Relaxed structures from a DFT study of Cu substituting for Ni at the (110) twin boundary in MnP-type NiSi

They can include metastable forms and reference structures, such as a clean host or a free molecule. Learned potentials proposed many of the starting structures, and made any amorphous part.

A periodic cell (CuNi47Si48), relaxed in r2SCAN:
96
Lattice="10.2221 0 0 0 10.034 0 0 0 11.1379" pbc="T T T"
Si 0.916 0.838 0.455
Si 6.024 0.838 0.465
Si 0.908 4.182 0.461
Si 6.018 4.186 0.461
Si 0.909 7.527 0.462
Si 6.018 7.523 0.46
Ni 2.515 2.514 1.044
Ni 7.621 2.529 1.043
Ni 2.516 9.195 1.044
Ni 7.621 9.181 1.043
Ni 2.511 5.855 1.05
Ni 7.625 5.855 1.052
Ni 5.071 2.507 1.732
Ni 10.183 2.499 1.731
Ni 5.07 5.854 1.731
Ni 10.179 5.854 1.733
Ni 5.071 9.201 1.732
Ni 10.184 9.208 1.731
Si 3.463 0.838 2.317
Si 8.53 0.838 2.275
Si 3.477 4.19 2.314
Si 8.582 4.183 2.322
Si 3.477 7.519 2.314
Si 8.582 7.526 2.322
Si 6.754 2.512 3.249
Si 1.68 2.551 3.227
Si 1.631 5.854 3.248
Si 6.749 5.854 3.244
Si 1.679 9.158 3.227
Si 6.754 9.196 3.248
Cu 0.047 0.838 3.804
Ni 5.146 0.838 3.835
Ni 0.037 4.165 3.839
Ni 5.151 4.18 3.836
Ni 0.037 7.545 3.838
Ni 5.151 7.53 3.836
Ni 2.575 0.837 4.505
Ni 7.716 0.837 4.511
Ni 2.599 4.197 4.521
Ni 7.699 4.191 4.519
Ni 2.599 7.511 4.521
Ni 7.699 7.517 4.519
Si 4.194 2.508 5.102
Si 9.284 2.539 5.141
Si 4.205 5.854 5.107
Si 9.312 5.854 5.101
Si 4.193 9.2 5.101
Si 9.285 9.17 5.141
Si 6.019 0.837 6.028
Si 0.915 4.184 6.035
Si 6.018 4.183 6.034
Si 0.915 7.524 6.035
Si 6.018 7.526 6.033
Si 0.935 0.838 6.079
Ni 2.518 2.518 6.619
Ni 7.61 2.51 6.631
Ni 2.517 5.855 6.621
Ni 7.624 5.855 6.62
Ni 2.517 9.193 6.619
Ni 7.611 9.2 6.631
Ni 5.068 2.509 7.301
Ni 10.178 2.513 7.31
Ni 5.07 5.854 7.303
Ni 10.18 5.854 7.3
Ni 5.068 9.199 7.301
Ni 10.178 9.194 7.309
Si 3.467 0.838 7.886
Si 8.571 0.838 7.898
Si 3.468 4.185 7.891
Si 8.575 4.185 7.892
Si 3.467 7.525 7.891
Si 8.576 7.524 7.892
Si 1.642 2.511 8.818
Si 6.745 2.51 8.826
Si 1.638 5.854 8.816
Si 6.752 5.854 8.815
Si 1.642 9.198 8.818
Si 6.745 9.198 8.825
Ni 0.037 0.838 9.404
Ni 5.146 0.838 9.406
Ni 0.037 4.184 9.404
Ni 5.148 4.186 9.404
Ni 0.036 7.526 9.404
Ni 5.148 7.524 9.404
Ni 2.597 0.837 10.083
Ni 7.702 0.837 10.09
Ni 2.593 4.183 10.085
Ni 7.703 4.185 10.085
Ni 2.592 7.526 10.085
Ni 7.703 7.523 10.085
Si 4.199 2.511 10.671
Si 9.306 2.512 10.67
Si 4.191 5.855 10.672
Si 9.307 5.854 10.673
Si 4.198 9.197 10.671
Si 9.307 9.197 10.67

A periodic cell (CuNi71Si72), relaxed in r2SCAN with the first 24 atoms held:
144
Lattice="5.5689 6.1081 0 -5.5689 6.1081 0 0 0 25.0817" pbc="T T T"
Ni -0.311 5.533 0.007
Ni -0.311 11.641 0.007
Si -0.963 3.313 0.412
Si -0.963 9.421 0.412
Si -1.763 7.01 0.972
Si 3.806 7.011 0.972
Ni 0.387 1.621 1.335
Ni -2.457 4.832 1.305
Ni 3.112 4.832 1.305
Ni 0.387 7.729 1.335
Si -4.619 5.471 1.932
Si 0.95 5.47 1.932
Si -1.834 2.417 23.15
Si -1.834 8.524 23.15
Ni -2.398 4.675 23.747
Ni 3.171 4.675 23.747
Ni 0.327 1.778 23.777
Ni 0.327 7.886 23.777
Si 1.022 3.957 24.109
Si 1.022 10.065 24.109
Si -3.747 6.367 24.67
Si 1.822 6.367 24.67
Ni -3.096 8.587 25.075
Ni 2.473 8.587 25.075
Si 1.888 3.085 2.238
Si 1.888 9.193 2.236
Ni -0.347 3.765 2.732
Ni -0.348 9.874 2.73
Ni -3.114 6.905 2.864
Ni 2.455 6.905 2.862
Si -0.906 1.539 3.269
Si -0.907 7.649 3.269
Si -1.848 5.176 3.632
Si 3.718 5.175 3.632
Ni -2.439 2.952 4.193
Ni -5.225 5.931 4.164
Ni 0.346 5.933 4.16
Ni -2.441 9.06 4.194
Si 0.944 3.68 4.648
Si 0.948 9.783 4.639
Si -3.713 7.355 5.088
Si 1.857 7.356 5.087
Ni -0.341 1.982 5.525
Ni -0.34 8.088 5.526
Ni -3.119 5.1 5.572
Ni 2.446 5.103 5.575
Si -0.923 5.819 6.069
Si 4.644 5.825 6.072
Si -1.865 9.487 6.447
Si -1.858 3.381 6.454
Ni 0.338 4.1 6.949
Ni 0.345 10.215 6.927
Ni -2.443 7.218 7
Ni 3.127 7.218 7.003
Si 0.923 1.838 7.44
Si 0.927 7.956 7.441
Si -3.722 5.519 7.875
Si 1.838 5.525 7.883
Ni -0.341 6.252 8.331
Ni 2.43 3.266 8.364
Ni 5.231 6.238 8.351
Ni 2.441 9.374 8.36
Si -0.965 10.121 8.819
Si -0.932 4.025 8.888
Si -1.866 7.673 9.267
Si 3.69 7.655 9.26
Ni 0.331 2.3 9.664
Ni 0.322 8.428 9.674
Ni -2.414 5.447 9.788
Ni 3.129 5.43 9.804
Si -4.616 6.146 10.28
Si 0.894 6.115 10.29
Si 1.836 3.723 10.605
Si 1.871 9.831 10.586
Ni -0.326 4.36 11.226
Ni -3.149 7.589 11.213
Ni 2.387 7.584 11.196
Cu -0.359 10.528 11.214
Si -1.012 2.178 11.554
Si -0.99 8.265 11.588
Si -1.831 5.863 12.134
Si 3.687 5.93 12.18
Ni 0.3 0.58 12.545
Ni -2.483 3.64 12.529
Ni 3.108 3.655 12.519
Ni 0.314 6.668 12.553
Si 0.974 2.792 12.953
Si 0.989 8.86 13.022
Si -3.815 5.202 13.516
Si 1.746 5.175 13.537
Ni -0.395 4.474 13.878
Ni 2.465 7.344 13.86
Ni -3.115 7.371 13.852
Ni -0.381 10.575 13.874
Si -0.954 6.736 14.481
Si 4.628 6.723 14.486
Si -1.893 3.007 14.78
Si -1.89 9.12 14.775
Ni 0.347 2.329 15.274
Ni 0.353 8.434 15.3
Ni -2.459 5.295 15.405
Ni 3.114 5.294 15.415
Si 0.898 4.555 15.823
Si 0.906 10.667 15.82
Si -3.716 7.031 16.181
Si 1.853 7.025 16.196
Ni 2.44 3.149 16.741
Ni -0.348 6.278 16.713
Ni 5.223 6.277 16.713
Ni 2.442 9.258 16.747
Si -0.941 2.429 17.196
Si -0.945 8.538 17.203
Si -1.863 4.862 17.636
Si 3.707 4.86 17.64
Ni 0.339 4.133 18.079
Ni -2.45 7.122 18.13
Ni 3.122 7.122 18.134
Ni 0.339 10.241 18.079
Si -4.648 6.406 18.62
Si 0.92 6.405 18.624
Si 1.861 2.738 19.009
Si 1.861 8.845 19.012
Ni -0.337 2.021 19.501
Ni -0.338 8.13 19.504
Ni -3.126 5.009 19.55
Ni 2.443 5.009 19.553
Si -0.926 4.281 19.993
Si -0.926 10.389 19.994
Si -1.844 6.711 20.432
Si 3.726 6.712 20.433
Ni -2.44 2.862 20.919
Ni -5.226 5.991 20.886
Ni 0.343 5.99 20.887
Ni -2.44 8.969 20.919
Si 0.931 2.109 21.447
Si 0.932 8.217 21.448
Si -3.688 4.584 21.81
Si 1.88 4.584 21.81
Ni -0.328 3.843 22.219
Ni -0.328 9.951 22.219
Ni -3.131 6.813 22.35
Ni 2.438 6.813 22.351
Si -0.895 6.135 22.845
Si 4.675 6.136 22.844

A periodic cell (CuNi71Si72), relaxed in r2SCAN with the first 24 atoms held:
144
Lattice="5.5689 6.1081 0 -5.5689 6.1081 0 0 0 25.0817" pbc="T T T"
Ni -0.311 5.533 0.007
Ni -0.311 11.641 0.007
Si -0.963 3.313 0.412
Si -0.963 9.421 0.412
Si -1.763 7.01 0.972
Si 3.806 7.011 0.972
Ni 0.387 1.621 1.335
Ni -2.457 4.832 1.305
Ni 3.112 4.832 1.305
Ni 0.387 7.729 1.335
Si -4.619 5.471 1.932
Si 0.95 5.47 1.932
Si -1.834 2.417 23.15
Si -1.834 8.524 23.15
Ni -2.398 4.675 23.747
Ni 3.171 4.675 23.747
Ni 0.327 1.778 23.777
Ni 0.327 7.886 23.777
Si 1.022 3.957 24.109
Si 1.022 10.065 24.109
Si -3.747 6.367 24.67
Si 1.822 6.367 24.67
Ni -3.096 8.587 25.075
Ni 2.473 8.587 25.075
Si 1.891 3.082 2.24
Si 1.89 9.191 2.239
Ni -0.345 3.761 2.734
Ni -0.345 9.869 2.734
Ni -3.112 6.901 2.862
Ni 2.457 6.9 2.862
Si -0.903 1.535 3.273
Si -0.905 7.643 3.272
Si -1.851 5.168 3.634
Si 3.719 5.168 3.632
Ni -2.439 2.943 4.196
Ni -5.222 5.922 4.163
Ni 0.346 5.924 4.161
Ni -2.44 9.052 4.199
Si 0.944 3.667 4.651
Si 0.945 9.775 4.652
Si -3.71 7.343 5.088
Si 1.859 7.343 5.087
Ni -0.337 1.968 5.533
Ni -0.339 8.077 5.531
Ni -3.118 5.087 5.58
Ni 2.449 5.087 5.575
Si -0.919 5.8 6.068
Si 4.645 5.801 6.066
Si -1.86 3.365 6.459
Si -1.863 9.473 6.467
Ni 0.342 4.08 6.958
Ni -2.438 7.199 6.998
Ni 3.128 7.2 7
Ni 0.339 10.192 6.952
Si 0.933 1.828 7.448
Si 0.932 7.933 7.44
Si -3.725 5.505 7.887
Si 1.855 5.492 7.879
Ni -0.329 6.21 8.329
Ni 5.22 6.229 8.324
Ni 2.45 3.231 8.393
Ni 2.444 9.357 8.368
Si -0.937 3.998 8.9
Si -0.922 10.111 8.903
Si -1.829 7.629 9.239
Si 3.689 7.638 9.26
Ni 0.329 2.268 9.678
Ni 0.351 8.376 9.662
Ni -2.442 5.415 9.81
Ni 3.14 5.413 9.794
Si -4.72 6.05 10.277
Si 0.896 6.096 10.298
Si 1.815 3.746 10.603
Si 1.839 9.808 10.614
Ni -0.332 4.33 11.232
Cu -3.208 7.541 11.214
Ni 2.403 7.548 11.2
Ni -0.332 10.44 11.249
Si -1.021 2.153 11.565
Si -0.987 8.269 11.56
Si 3.736 5.849 12.129
Si -1.79 5.821 12.174
Ni 0.298 0.574 12.541
Ni -2.477 3.623 12.541
Ni 3.077 3.615 12.525
Ni 0.321 6.689 12.554
Si 0.931 2.813 12.995
Si 0.963 8.913 12.972
Si -3.814 5.209 13.518
Si 1.769 5.209 13.527
Ni -3.117 7.386 13.831
Ni -0.392 4.502 13.893
Ni 2.461 7.388 13.851
Ni -0.395 10.604 13.89
Si -0.957 6.757 14.48
Si 4.621 6.75 14.477
Si -1.891 3.027 14.79
Si -1.898 9.136 14.777
Ni 0.345 2.353 15.295
Ni 0.343 8.46 15.281
Ni -2.458 5.319 15.411
Ni 3.112 5.322 15.414
Si 0.909 4.582 15.828
Si 0.904 10.688 15.819
Si -3.718 7.049 16.186
Si 1.849 7.053 16.183
Ni 2.439 3.165 16.744
Ni -0.349 6.299 16.712
Ni 5.222 6.298 16.711
Ni 2.436 9.276 16.745
Si -0.949 2.447 17.206
Si -0.946 8.556 17.199
Si -1.863 4.878 17.638
Si 3.709 4.876 17.638
Ni 0.338 4.146 18.081
Ni -2.449 7.137 18.132
Ni 3.118 7.134 18.13
Ni 0.339 10.255 18.079
Si -4.648 6.418 18.621
Si 0.921 6.417 18.62
Si 1.859 2.749 19.011
Si 1.859 8.857 19.011
Ni -0.339 2.031 19.504
Ni -0.338 8.139 19.502
Ni -3.127 5.021 19.552
Ni 2.442 5.02 19.552
Si -0.929 4.289 19.994
Si -0.928 10.397 19.993
Si -1.843 6.72 20.433
Si 3.725 6.72 20.432
Ni -2.441 2.869 20.919
Ni -5.226 5.997 20.885
Ni 0.342 5.997 20.886
Ni -2.44 8.977 20.919
Si 0.932 2.115 21.448
Si 0.932 8.223 21.447
Si -3.691 4.589 21.81
Si 1.878 4.589 21.81
Ni -0.329 3.847 22.219
Ni -0.33 9.955 22.219
Ni -3.132 6.816 22.349
Ni 2.437 6.816 22.35
Si -0.895 6.137 22.844
Si 4.673 6.137 22.844

A periodic cell (CuNi71Si72), relaxed in r2SCAN with the first 24 atoms held:
144
Lattice="5.5689 6.1081 0 -5.5689 6.1081 0 0 0 25.0817" pbc="T T T"
Ni -0.311 5.533 0.007
Ni -0.311 11.641 0.007
Si -0.963 3.313 0.412
Si -0.963 9.421 0.412
Si -1.763 7.01 0.972
Si 3.806 7.011 0.972
Ni 0.387 1.621 1.335
Ni -2.457 4.832 1.305
Ni 3.112 4.832 1.305
Ni 0.387 7.729 1.335
Si -4.619 5.471 1.932
Si 0.95 5.47 1.932
Si -1.834 2.417 23.15
Si -1.834 8.524 23.15
Ni -2.398 4.675 23.747
Ni 3.171 4.675 23.747
Ni 0.327 1.778 23.777
Ni 0.327 7.886 23.777
Si 1.022 3.957 24.109
Si 1.022 10.065 24.109
Si -3.747 6.367 24.67
Si 1.822 6.367 24.67
Ni -3.096 8.587 25.075
Ni 2.473 8.587 25.075
Si 1.891 3.083 2.24
Si 1.889 9.191 2.239
Ni -0.345 3.761 2.736
Ni -0.346 9.869 2.734
Ni -3.111 6.9 2.86
Ni 2.456 6.9 2.862
Si -0.906 1.532 3.268
Si -0.903 7.643 3.273
Si -1.851 5.167 3.637
Si 3.716 5.167 3.638
Ni -2.441 2.941 4.196
Ni -5.225 5.919 4.162
Ni 0.346 5.922 4.162
Ni -2.439 9.051 4.199
Si 0.943 3.668 4.656
Si 0.943 9.772 4.654
Si -3.703 7.335 5.077
Si 1.86 7.339 5.09
Ni -0.344 1.966 5.52
Ni -0.339 8.071 5.536
Ni -3.118 5.081 5.583
Ni 2.448 5.082 5.587
Si -0.916 5.792 6.074
Si 4.65 5.8 6.077
Si -1.865 3.355 6.462
Si -1.859 9.47 6.467
Ni 0.333 4.065 6.978
Ni -2.435 7.195 7.002
Ni 3.127 7.194 7.004
Ni 0.34 10.188 6.957
Si 0.951 1.807 7.391
Si 0.926 7.927 7.448
Si -3.723 5.498 7.892
Si 1.843 5.492 7.888
Ni -0.343 6.218 8.341
Ni 5.236 6.227 8.347
Ni 2.443 3.232 8.386
Ni 2.436 9.346 8.378
Si -0.962 4.016 8.902
Si -0.923 10.098 8.903
Si -1.876 7.621 9.268
Si 3.65 7.608 9.272
Cu 0.367 2.229 9.668
Ni 0.325 8.358 9.681
Ni -2.446 5.399 9.824
Ni 3.139 5.394 9.801
Si -4.668 6.023 10.321
Si 0.888 6.064 10.303
Si 1.866 3.717 10.649
Si 1.83 9.779 10.62
Ni -0.324 4.313 11.241
Ni -3.175 7.537 11.199
Ni 2.38 7.527 11.214
Ni -0.336 10.416 11.251
Si -1.065 2.146 11.608
Si -1.028 8.245 11.575
Si -1.825 5.848 12.143
Si 3.741 5.832 12.133
Ni 0.305 0.579 12.539
Ni -2.485 3.637 12.548
Ni 3.099 3.619 12.562
Ni 0.306 6.677 12.556
Si 0.953 2.803 12.948
Si 0.95 8.904 12.966
Si -3.814 5.215 13.526
Si 1.76 5.206 13.529
Ni -3.114 7.39 13.846
Ni 2.462 7.388 13.845
Ni -0.388 4.496 13.891
Ni -0.389 10.603 13.888
Si -0.952 6.752 14.48
Si 4.622 6.752 14.474
Si -1.891 3.03 14.787
Si -1.888 9.134 14.795
Ni 0.346 2.353 15.278
Ni 0.347 8.458 15.284
Ni -2.457 5.323 15.412
Ni 3.115 5.322 15.41
Si 0.907 4.579 15.826
Si 0.906 10.687 15.823
Si -3.719 7.055 16.182
Si 1.853 7.052 16.182
Ni 2.44 3.169 16.748
Ni -0.345 6.298 16.712
Ni 5.223 6.3 16.71
Ni 2.44 9.277 16.746
Si -0.941 2.448 17.198
Si -0.943 8.555 17.202
Si -1.858 4.878 17.637
Si 3.711 4.879 17.637
Ni 0.341 4.148 18.082
Ni -2.449 7.135 18.129
Ni 3.121 7.137 18.129
Ni 0.341 10.256 18.08
Si -4.646 6.419 18.619
Si 0.924 6.419 18.62
Si 1.86 2.749 19.012
Si 1.86 8.857 19.011
Ni -0.337 2.032 19.502
Ni -0.337 8.139 19.502
Ni -3.126 5.021 19.55
Ni 2.444 5.021 19.551
Si -0.928 4.29 19.994
Si -0.927 10.398 19.993
Si -1.843 6.72 20.432
Si 3.727 6.721 20.431
Ni -2.44 2.869 20.919
Ni -5.225 5.998 20.885
Ni 0.343 5.998 20.886
Ni -2.439 8.977 20.919
Si 0.933 2.115 21.447
Si 0.933 8.223 21.447
Si -3.691 4.589 21.809
Si 1.879 4.589 21.81
Ni -0.329 3.847 22.22
Ni -0.329 9.955 22.219
Ni -3.132 6.816 22.349
Ni 2.437 6.816 22.349
Si -0.896 6.137 22.844
Si 4.674 6.137 22.844

A periodic cell (CuNi71Si72), relaxed in r2SCAN with the first 24 atoms held:
144
Lattice="5.5689 6.1081 0 -5.5689 6.1081 0 0 0 25.0817" pbc="T T T"
Ni -0.311 5.533 0.007
Ni -0.311 11.641 0.007
Si -0.963 3.313 0.412
Si -0.963 9.421 0.412
Si -1.763 7.01 0.972
Si 3.806 7.011 0.972
Ni 0.387 1.621 1.335
Ni -2.457 4.832 1.305
Ni 3.112 4.832 1.305
Ni 0.387 7.729 1.335
Si -4.619 5.471 1.932
Si 0.95 5.47 1.932
Si -1.834 2.417 23.15
Si -1.834 8.524 23.15
Ni -2.398 4.675 23.747
Ni 3.171 4.675 23.747
Ni 0.327 1.778 23.777
Ni 0.327 7.886 23.777
Si 1.022 3.957 24.109
Si 1.022 10.065 24.109
Si -3.747 6.367 24.67
Si 1.822 6.367 24.67
Ni -3.096 8.587 25.075
Ni 2.473 8.587 25.075
Si 1.889 3.083 2.237
Si 1.89 9.191 2.237
Ni -0.348 3.762 2.731
Ni -0.347 9.87 2.731
Ni -3.113 6.902 2.862
Ni 2.456 6.902 2.864
Si -0.904 1.535 3.272
Si -0.906 7.644 3.272
Si -1.851 5.17 3.633
Si 3.719 5.17 3.63
Ni -2.44 2.944 4.194
Ni -5.225 5.924 4.165
Ni 0.344 5.925 4.162
Ni -2.442 9.053 4.196
Si 0.94 3.664 4.645
Si 0.946 9.774 4.643
Si -3.71 7.345 5.088
Si 1.859 7.346 5.093
Ni -0.342 1.967 5.534
Ni -0.34 8.079 5.53
Ni -3.12 5.089 5.577
Ni 2.445 5.088 5.569
Si -0.924 5.806 6.069
Si 4.642 5.81 6.073
Si -1.873 3.359 6.457
Si -1.862 9.479 6.461
Ni 0.326 4.073 6.945
Ni 0.345 10.203 6.936
Ni -2.441 7.204 7.003
Ni 3.118 7.191 7.019
Si 0.934 1.823 7.442
Si 0.918 7.939 7.45
Si -3.722 5.507 7.883
Si 1.811 5.496 7.851
Ni -0.35 6.221 8.339
Ni 5.228 6.221 8.346
Ni 2.449 3.254 8.379
Ni 2.431 9.361 8.37
Si -0.936 4.001 8.897
Si -0.889 10.072 8.877
Si -1.879 7.636 9.271
Si 3.704 7.68 9.252
Ni 0.328 2.256 9.664
Ni 0.339 8.36 9.69
Ni -2.441 5.404 9.807
Cu 3.17 5.412 9.83
Si -4.67 6.08 10.306
Si 0.856 6.087 10.316
Si 1.804 3.667 10.623
Si 1.837 9.798 10.617
Ni -0.34 4.323 11.237
Ni -3.167 7.538 11.209
Ni 2.416 7.525 11.197
Ni -0.326 10.447 11.239
Si -1.014 2.14 11.569
Si -1.02 8.266 11.576
Si -1.821 5.846 12.136
Si 3.764 5.864 12.218
Ni -2.475 3.621 12.538
Ni 3.089 3.636 12.53
Ni 0.324 0.574 12.557
Ni 0.311 6.689 12.557
Si 0.957 2.79 12.974
Si 0.966 8.903 12.966
Si -3.799 5.202 13.524
Si 1.749 5.201 13.523
Ni 2.464 7.377 13.849
Ni -0.391 4.488 13.885
Ni -3.107 7.383 13.854
Ni -0.384 10.598 13.882
Si -0.949 6.745 14.482
Si 4.63 6.751 14.493
Si -1.89 3.024 14.786
Si -1.887 9.134 14.782
Ni 0.35 2.351 15.29
Ni 0.349 8.454 15.283
Ni -2.454 5.315 15.414
Ni 3.115 5.316 15.408
Si 0.906 4.577 15.823
Si 0.907 10.683 15.823
Si -3.713 7.048 16.186
Si 1.854 7.047 16.186
Ni 2.443 3.166 16.744
Ni -0.344 6.295 16.714
Ni 5.226 6.294 16.715
Ni 2.441 9.272 16.746
Si -0.943 2.445 17.204
Si -0.941 8.553 17.199
Si -1.858 4.875 17.639
Si 3.711 4.876 17.637
Ni 0.342 4.145 18.081
Ni -2.445 7.134 18.131
Ni 3.122 7.134 18.133
Ni 0.342 10.253 18.08
Si -4.643 6.417 18.622
Si 0.925 6.417 18.621
Si 1.862 2.747 19.011
Si 1.861 8.855 19.012
Ni -0.335 2.03 19.504
Ni -0.336 8.138 19.502
Ni -3.124 5.019 19.553
Ni 2.445 5.019 19.551
Si -0.926 4.288 19.994
Si -0.926 10.396 19.993
Si -1.841 6.719 20.433
Si 3.728 6.718 20.433
Ni -2.439 2.868 20.919
Ni -5.224 5.996 20.886
Ni 0.345 5.996 20.886
Ni -2.438 8.976 20.918
Si 0.934 2.114 21.448
Si 0.933 8.222 21.447
Si -3.69 4.588 21.811
Si 1.88 4.588 21.81
Ni -0.328 3.846 22.219
Ni -0.328 9.954 22.219
Ni -3.131 6.815 22.349
Ni 2.438 6.816 22.35
Si -0.894 6.136 22.845
Si 4.674 6.137 22.845

A periodic cell (CuNi71Si72), relaxed in r2SCAN with the first 24 atoms held:
144
Lattice="5.5689 6.1081 0 -5.5689 6.1081 0 0 0 25.0817" pbc="T T T"
Ni -0.311 5.533 0.007
Ni -0.311 11.641 0.007
Si -0.963 3.313 0.412
Si -0.963 9.421 0.412
Si -1.763 7.01 0.972
Si 3.806 7.011 0.972
Ni 0.387 1.621 1.335
Ni -2.457 4.832 1.305
Ni 3.112 4.832 1.305
Ni 0.387 7.729 1.335
Si -4.619 5.471 1.932
Si 0.95 5.47 1.932
Si -1.834 2.417 23.15
Si -1.834 8.524 23.15
Ni -2.398 4.675 23.747
Ni 3.171 4.675 23.747
Ni 0.327 1.778 23.777
Ni 0.327 7.886 23.777
Si 1.022 3.957 24.109
Si 1.022 10.065 24.109
Si -3.747 6.367 24.67
Si 1.822 6.367 24.67
Ni -3.096 8.587 25.075
Ni 2.473 8.587 25.075
Si 1.889 3.083 2.237
Si 1.889 9.191 2.238
Ni -0.347 3.762 2.732
Ni -0.346 9.87 2.733
Ni -3.113 6.901 2.86
Ni 2.456 6.9 2.86
Si -0.906 1.535 3.27
Si -0.905 7.643 3.27
Si -1.854 5.168 3.634
Si 3.716 5.168 3.635
Ni -2.442 2.943 4.195
Ni -5.226 5.922 4.161
Ni 0.344 5.922 4.161
Ni -2.442 9.051 4.194
Si 0.942 3.667 4.649
Si 0.942 9.776 4.652
Si -3.714 7.342 5.083
Si 1.857 7.342 5.082
Ni -0.344 1.967 5.526
Ni -0.342 8.075 5.526
Ni -3.122 5.085 5.582
Ni 2.447 5.084 5.58
Si -0.924 5.801 6.069
Si 4.647 5.8 6.071
Si -1.862 3.364 6.46
Si -1.861 9.472 6.456
Ni 0.336 4.081 6.952
Ni -2.447 7.199 6.994
Ni 3.126 7.2 6.994
Ni 0.334 10.188 6.961
Si 0.922 1.818 7.433
Si 0.932 7.926 7.428
Si -3.728 5.501 7.887
Si 1.844 5.501 7.885
Ni -0.341 6.219 8.332
Ni 5.222 6.219 8.337
Ni 2.433 3.242 8.357
Ni 2.438 9.353 8.369
Si -0.939 4 8.896
Si -0.943 10.115 8.904
Si -1.88 7.633 9.242
Si 3.678 7.624 9.253
Ni 0.339 8.387 9.634
Ni 0.313 2.254 9.65
Ni -2.437 5.41 9.803
Ni 3.12 5.397 9.82
Si -4.672 6.09 10.304
Si 0.886 6.093 10.301
Si 1.789 3.689 10.566
Si 1.824 9.819 10.606
Ni -0.336 4.345 11.239
Ni -3.16 7.577 11.192
Ni 2.384 7.567 11.186
Ni -0.334 10.45 11.257
Si -1.034 2.172 11.546
Si -0.971 8.237 11.5
Si -1.831 5.874 12.134
Si 3.746 5.914 12.118
Ni 0.308 0.593 12.545
Cu 3.134 3.61 12.54
Ni -2.482 3.65 12.532
Ni 0.31 6.694 12.553
Si 0.915 2.802 12.962
Si 0.948 8.933 12.962
Si -3.802 5.232 13.529
Si 1.766 5.242 13.535
Ni 2.458 7.414 13.844
Ni -0.381 4.512 13.889
Ni -3.117 7.42 13.859
Ni -0.379 10.621 13.909
Si -0.954 6.768 14.474
Si 4.615 6.766 14.478
Si -1.888 3.047 14.783
Si -1.869 9.145 14.84
Ni 0.348 2.364 15.29
Ni 0.354 8.467 15.286
Ni -2.45 5.336 15.418
Ni 3.119 5.326 15.418
Si 0.916 4.586 15.827
Si 0.917 10.699 15.829
Si -3.718 7.062 16.192
Si 1.857 7.06 16.186
Ni -0.341 6.305 16.71
Ni 5.224 6.307 16.714
Ni 2.445 9.285 16.747
Ni 2.44 3.176 16.766
Si -0.942 2.455 17.203
Si -0.935 8.558 17.212
Si -1.854 4.886 17.64
Si 3.715 4.887 17.645
Ni 0.344 4.153 18.084
Ni -2.446 7.142 18.136
Ni 3.123 7.145 18.134
Ni 0.344 10.262 18.084
Si -4.645 6.424 18.623
Si 0.926 6.425 18.621
Si 1.859 2.752 19.02
Si 1.862 8.863 19.013
Ni -0.337 2.035 19.505
Ni -0.335 8.144 19.508
Ni -3.124 5.025 19.553
Ni 2.444 5.026 19.553
Si -0.927 4.293 19.995
Si -0.926 10.401 19.997
Si -1.841 6.723 20.435
Si 3.728 6.723 20.435
Ni -2.438 2.871 20.919
Ni -5.224 6 20.888
Ni 0.345 6 20.886
Ni -2.438 8.98 20.922
Si 0.935 8.226 21.45
Si 0.934 2.117 21.45
Si -3.69 4.59 21.811
Si 1.878 4.591 21.811
Ni -0.329 3.848 22.22
Ni -0.329 9.956 22.221
Ni -3.132 6.816 22.351
Ni 2.438 6.817 22.35
Si -0.895 6.137 22.845
Si 4.673 6.138 22.846
